Relaxed structures: GaAs0.5Sb0.5/Al0.3125Ga0.6875As0.75Sb0.25 on InP(001)

Each layer is strained to the substrate's lattice, and an alloy is one quasirandom cell.

A superlattice of the two layers (Al9As32Ga39Sb16), relaxed in r2SCAN:
96
Lattice="8.3226 0 0 0 8.3226 0 0 0 34.6224" pbc="T T T"
Ga 4.244 4.156 0.714
Ga 4.144 0.009 0.798
Ga 0.019 0.106 0.841
Ga 8.235 4.036 0.754
As 2.08 0.042 2.223
As 6.241 0.032 2.175
Sb 2.079 4.137 2.226
As 6.238 4.124 2.181
Ga 6.307 6.247 3.514
Ga 6.225 2.069 3.613
Ga 1.987 6.358 3.635
Ga 2.1 1.982 3.733
As 8.288 2.051 5.026
As 8.274 6.279 5.017
As 4.199 2.038 5.07
Sb 4.184 6.268 5.077
Ga 8.312 4.163 6.355
Ga 8.227 0.007 6.46
Ga 4.164 4.04 6.483
Ga 4.273 0.106 6.588
Sb 2.051 0.033 8.011
As 6.288 0.044 7.992
Sb 2.039 4.123 8.001
Sb 6.278 4.135 8
Ga 6.248 6.362 9.411
Ga 6.348 1.977 9.524
Ga 2.083 6.239 9.533
Ga 1.961 2.077 9.644
Sb 8.282 6.268 11.046
As 8.274 2.039 11.062
Sb 4.196 2.051 11.06
Sb 4.208 6.278 11.058
Ga 8.209 4.052 12.475
Ga 8.308 0.093 12.583
Ga 4.296 4.162 12.592
Ga 4.171 0.007 12.696
As 2.038 0.041 13.997
As 6.281 0.026 14.042
Sb 2.051 4.142 13.973
As 6.295 4.131 14.032
Ga 6.359 6.24 15.386
Ga 1.958 6.351 15.4
Ga 2.064 1.994 15.495
Ga 6.262 2.078 15.471
As 4.155 2.05 16.834
Sb 4.152 6.26 16.835
As 0.007 2.059 16.893
As 0.007 6.272 16.893
Ga 0.089 4.16 18.243
Al 8.317 0.011 18.313
Ga 4.179 0.102 18.331
Ga 4.065 4.048 18.256
As 2.092 0.033 19.684
As 6.239 0.046 19.71
As 2.087 4.123 19.734
Sb 6.231 4.135 19.731
Al 2.184 6.271 21.032
Al 2.078 2.042 21.15
Ga 6.135 6.361 21.122
Al 6.249 1.963 21.247
Sb 0.01 6.283 22.544
As 0.021 1.996 22.578
As 4.143 2.033 22.566
As 4.137 6.294 22.558
Al 8.32 4.041 23.923
Ga 4.16 4.163 23.877
Ga 4.144 0.006 24.051
Ga 0.011 0.058 24.127
As 2.092 0.016 25.479
As 6.227 0.018 25.484
Sb 2.094 4.156 25.476
Sb 6.225 4.153 25.479
Ga 2.095 1.978 26.949
Ga 2.082 6.355 26.933
Ga 6.225 1.992 26.974
Ga 6.243 6.342 26.954
As 0.018 2.034 28.337
As 4.142 2.028 28.328
As 0.021 6.297 28.335
As 4.144 6.296 28.325
Ga 4.084 4.151 29.621
Ga 0.088 4.168 29.655
Al 0.017 0.002 29.778
Ga 4.149 0.013 29.756
As 6.228 0.02 31.117
As 2.108 4.147 31.11
Sb 6.227 4.157 31.123
As 2.099 0.011 31.162
Al 2.185 6.235 32.483
Ga 6.148 6.357 32.549
Al 6.227 1.966 32.617
Al 2.1 2.081 32.551
As 0.006 2.044 33.936
As 4.156 2.056 33.978
Sb 0.005 6.259 33.985
As 4.156 6.268 33.987
